Relaxed structures: Pm-3m PrMg(100) on Fm-3m Cu(100)

4 cells of PrMg(100) on 9 of Cu(100), with [001] along [011]; the film is strained by −3.2% and −3.2% in the plane and +5.4% along its normal. The learned potential PET-MAD placed the film on the substrate, for up to three pairs of terminations. DFT then relaxed up to 6 Å on each side of the interface, with the rest of the substrate held and the rest of the film rigid, and the same atoms of each slab alone.

The interface (63 Cu, 12 Mg and 12 Pr atoms), relaxed in r2SCAN+rVV10:
87
Lattice="7.5718 0 0 0 7.5718 0 0 0 38.4" pbc="T T F"
Cu 0 2.523 7.395
Cu 2.524 2.523 7.395
Cu 5.048 2.523 7.395
Cu 0 5.047 7.395
Cu 2.524 5.047 7.395
Cu 5.048 5.047 7.395
Cu 0 7.57 7.395
Cu 2.524 7.57 7.395
Cu 5.048 7.57 7.395
Cu 1.261 1.261 9.113
Cu 3.785 1.261 9.113
Cu 6.309 1.261 9.113
Cu 1.261 3.784 9.113
Cu 3.785 3.784 9.113
Cu 6.309 3.784 9.113
Cu 1.261 6.308 9.113
Cu 3.785 6.308 9.113
Cu 6.309 6.308 9.113
Cu 0.001 0.001 10.89
Cu 2.525 0.001 10.89
Cu 5.048 0.001 10.89
Cu 0.001 2.525 10.89
Cu 2.525 2.525 10.89
Cu 5.048 2.525 10.89
Cu 0.001 5.049 10.89
Cu 2.525 5.049 10.89
Cu 5.048 5.049 10.89
Cu 1.262 1.262 12.644
Cu 3.786 1.262 12.644
Cu 6.31 1.262 12.644
Cu 1.262 3.786 12.644
Cu 3.786 3.786 12.644
Cu 6.31 3.786 12.644
Cu 1.262 6.31 12.644
Cu 3.786 6.31 12.644
Cu 6.31 6.31 12.644
Cu 0.019 2.521 14.435
Cu 2.505 2.521 14.435
Cu 5.047 2.52 14.421
Cu 0.021 5.074 14.443
Cu 2.504 5.074 14.443
Cu 5.048 5.071 14.432
Cu 0.022 7.557 14.445
Cu 2.503 7.556 14.445
Cu 5.048 7.557 14.437
Cu 3.76 3.814 16.133
Cu 6.336 3.813 16.131
Cu 3.756 1.233 16.158
Cu 6.34 1.235 16.156
Cu 1.262 3.822 16.233
Cu 3.756 6.318 16.244
Cu 6.343 6.318 16.242
Cu 1.262 1.236 16.258
Cu 1.264 6.325 16.355
Cu 5.047 2.53 17.726
Cu 5.051 0.041 17.928
Cu 2.569 2.544 17.912
Cu 7.523 2.545 17.912
Cu 5.051 4.998 17.888
Cu 2.577 5.007 18.098
Cu 7.523 5.008 18.093
Cu 2.575 0.056 18.159
Cu 7.525 0.056 18.154
Pr 5.043 2.399 20.425
Pr 1.259 2.382 20.468
Pr 1.253 6.182 20.512
Pr 5.038 6.195 20.468
Mg 3.173 0.532 22.555
Mg 6.91 0.532 22.555
Mg 3.173 4.269 22.557
Mg 6.911 4.269 22.557
Pr 1.256 2.402 24.546
Pr 1.256 6.192 24.52
Pr 5.042 6.189 24.546
Pr 5.041 2.399 24.581
Mg 3.149 0.51 26.555
Mg 6.935 0.51 26.555
Mg 3.149 4.296 26.555
Mg 6.935 4.296 26.555
Pr 1.251 2.402 28.721
Pr 5.037 2.402 28.721
Pr 1.251 6.188 28.721
Pr 5.037 6.188 28.721
Mg 3.145 0.507 30.856
Mg 6.931 0.507 30.856
Mg 3.145 4.293 30.856
Mg 6.931 4.293 30.856

The strained slab of Pm-3m PrMg(100) alone (12 Mg and 12 Pr atoms), relaxed in r2SCAN+rVV10:
24
Lattice="7.5718 0 0 0 7.5718 0 0 0 24" pbc="T T F"
Pr 1.263 2.425 6.943
Pr 5.048 2.425 6.943
Pr 1.263 6.211 6.943
Pr 5.048 6.211 6.943
Mg 3.155 0.532 8.896
Mg 6.941 0.532 8.896
Mg 3.155 4.318 8.896
Mg 6.941 4.318 8.896
Pr 1.263 2.425 10.906
Pr 5.049 2.425 10.906
Pr 1.263 6.211 10.906
Pr 5.049 6.211 10.906
Mg 3.155 0.531 12.953
Mg 6.941 0.531 12.953
Mg 3.155 4.317 12.953
Mg 6.941 4.317 12.953
Pr 1.256 2.424 15.119
Pr 5.042 2.424 15.119
Pr 1.256 6.21 15.119
Pr 5.042 6.21 15.119
Mg 3.15 0.528 17.255
Mg 6.936 0.528 17.255
Mg 3.15 4.314 17.255
Mg 6.936 4.314 17.255

The interface (63 Cu, 12 Mg and 12 Pr atoms), relaxed in r2SCAN+rVV10:
87
Lattice="7.5718 0 0 0 7.5718 0 0 0 35.84" pbc="T T F"
Cu 0 2.523 6.807
Cu 2.524 2.523 6.807
Cu 5.048 2.523 6.807
Cu 0 5.047 6.807
Cu 2.524 5.047 6.807
Cu 5.048 5.047 6.807
Cu 0 7.57 6.807
Cu 2.524 7.57 6.807
Cu 5.048 7.57 6.807
Cu 1.261 1.261 8.525
Cu 3.785 1.261 8.525
Cu 6.309 1.261 8.525
Cu 1.261 3.784 8.525
Cu 3.785 3.784 8.525
Cu 6.309 3.784 8.525
Cu 1.261 6.308 8.525
Cu 3.785 6.308 8.525
Cu 6.309 6.308 8.525
Cu 0.001 0.001 10.303
Cu 2.525 0.001 10.303
Cu 5.048 0.001 10.303
Cu 0.001 2.525 10.303
Cu 2.525 2.525 10.303
Cu 5.048 2.525 10.303
Cu 0.001 5.049 10.303
Cu 2.525 5.049 10.303
Cu 5.048 5.049 10.303
Cu 1.262 1.262 12.057
Cu 3.786 1.262 12.057
Cu 6.31 1.262 12.057
Cu 1.262 3.786 12.057
Cu 3.786 3.786 12.057
Cu 6.31 3.786 12.057
Cu 1.262 6.31 12.057
Cu 3.786 6.31 12.057
Cu 6.31 6.31 12.057
Cu 0 2.531 13.839
Cu 2.512 2.536 13.823
Cu 5.059 2.536 13.823
Cu 0 5.048 13.838
Cu 2.517 5.048 13.839
Cu 5.055 5.048 13.839
Cu 0 7.565 13.839
Cu 2.512 7.56 13.823
Cu 5.059 7.56 13.823
Cu 3.785 1.262 15.529
Cu 1.264 1.262 15.585
Cu 6.307 1.262 15.585
Cu 1.254 3.793 15.639
Cu 3.785 3.784 15.585
Cu 6.317 3.793 15.639
Cu 1.254 6.303 15.639
Cu 3.785 6.312 15.585
Cu 6.317 6.303 15.639
Cu 2.572 0.05 17.332
Cu 4.998 0.049 17.331
Cu 2.573 2.475 17.332
Cu 4.999 2.474 17.331
Cu 7.571 0.051 17.382
Cu -0.001 2.473 17.382
Cu 2.575 5.048 17.383
Cu 4.996 5.048 17.381
Cu 7.571 5.048 17.466
Mg 1.463 3.583 19.273
Mg 6.104 3.583 19.273
Mg 1.462 6.513 19.273
Mg 6.104 6.513 19.273
Pr 3.783 1.262 20.294
Pr 7.568 1.262 21.028
Pr 3.783 5.048 21.028
Pr 7.568 5.048 21.732
Mg 2.114 2.931 22.972
Mg 5.451 2.931 22.973
Mg 2.114 7.165 22.972
Mg 5.451 7.165 22.973
Pr 3.782 1.262 25.131
Pr 7.568 1.262 25.131
Pr 3.782 5.048 25.131
Pr 7.568 5.048 25.131
Mg 1.893 3.154 27.239
Mg 5.679 3.154 27.239
Mg 1.893 6.94 27.239
Mg 5.679 6.94 27.239
Pr 3.783 1.261 29.218
Pr 7.569 1.261 29.218
Pr 3.783 5.047 29.218
Pr 7.569 5.047 29.218

The strained slab of Pm-3m PrMg(100) alone (12 Mg and 12 Pr atoms), relaxed in r2SCAN+rVV10:
24
Lattice="7.5718 0 0 0 7.5718 0 0 0 24" pbc="T T F"
Mg 1.879 3.152 6.926
Mg 5.663 3.151 6.925
Mg 1.885 6.938 6.922
Mg 5.657 6.939 6.921
Pr 3.772 1.258 9.079
Pr 7.556 1.256 9.074
Pr 3.772 5.047 9.079
Pr 7.556 5.049 9.075
Mg 1.875 3.153 11.117
Mg 5.666 3.153 11.118
Mg 1.877 6.938 11.12
Mg 5.665 6.939 11.121
Pr 3.771 1.26 13.17
Pr 7.557 1.26 13.17
Pr 3.771 5.046 13.17
Pr 7.557 5.046 13.17
Mg 1.882 3.152 15.278
Mg 5.667 3.152 15.278
Mg 1.882 6.938 15.278
Mg 5.667 6.938 15.278
Pr 3.772 1.26 17.257
Pr 7.558 1.26 17.257
Pr 3.772 5.045 17.257
Pr 7.558 5.045 17.257
